Relaxed structures: Fm-3m VN(100) on P6/mmm YSi2(10-10)

2 cells of VN(100) on 1 of YSi2(10-10), with [010] along [0001]; the film is strained by −0.8% and −3.0% in the plane and +1.3% along its normal. The learned potential PET-MAD placed the film on the substrate, for up to three pairs of terminations. DFT then relaxed up to 6 Å on each side of the interface, with the rest of the substrate held and the rest of the film rigid, and the same atoms of each slab alone.

The interface (12 N, 8 Si, 12 V and 4 Y atoms), relaxed in r2SCAN+rVV10:
36
Lattice="3.9753 0 0 0 4.0667 0 0 0 38.4" pbc="T T F"
Si 1.988 4.065 6.736
Y 0.001 2.034 7.82
Si 1.989 4.065 9.013
Si 1.989 2.03 10.214
Y 3.974 4.066 11.416
Si 1.988 2.033 12.53
Si 1.988 0 13.704
Y 0 2.002 14.816
Si 1.988 3.99 16.005
Si 1.991 1.934 17.208
Y 0.002 3.877 18.618
Si 1.99 1.796 19.583
N 0.001 3.918 21.096
V 0.002 1.916 21.226
V 1.989 3.775 21.241
N 1.991 1.753 21.52
V 0.007 3.713 23.083
N 1.991 3.747 23.337
N 3.975 1.716 23.361
V 1.979 1.656 23.58
N 0.002 3.789 25.37
V 0.041 1.728 25.459
N 2.021 1.89 25.537
V 1.984 3.956 25.46
N 0.007 1.812 27.49
V 1.995 1.812 27.49
V 0.007 3.845 27.49
N 1.995 3.845 27.49
N 1.997 1.807 29.538
N 0.009 3.84 29.538
V 0.009 1.807 29.68
V 1.996 3.84 29.68
V 1.994 1.815 31.483
V 0.006 3.848 31.483
N 0.009 1.816 31.754
N 1.997 3.849 31.754

The strained slab of Fm-3m VN(100) alone (12 N and 12 V atoms), relaxed in r2SCAN+rVV10:
24
Lattice="3.9753 0 0 0 4.0667 0 0 0 24" pbc="T T F"
N 2.013 1.839 6.686
N 0.025 3.839 6.687
V 0.025 1.785 6.988
V 2.012 3.897 6.991
V 2.002 1.702 8.795
V 0.019 3.96 8.797
N 0.014 1.896 8.92
N 2.006 3.767 8.923
N 1.993 1.758 10.93
N 0.006 3.907 10.929
V 0 1.908 11.065
V 1.988 3.756 11.064
N 0.033 1.815 13.025
V 2.02 1.815 13.025
V 0.033 3.848 13.025
N 2.02 3.848 13.025
N 2.023 1.81 15.073
N 0.035 3.844 15.073
V 0.034 1.81 15.215
V 2.022 3.843 15.215
V 2.02 1.818 17.017
V 0.032 3.851 17.017
N 0.035 1.819 17.289
N 2.023 3.853 17.289
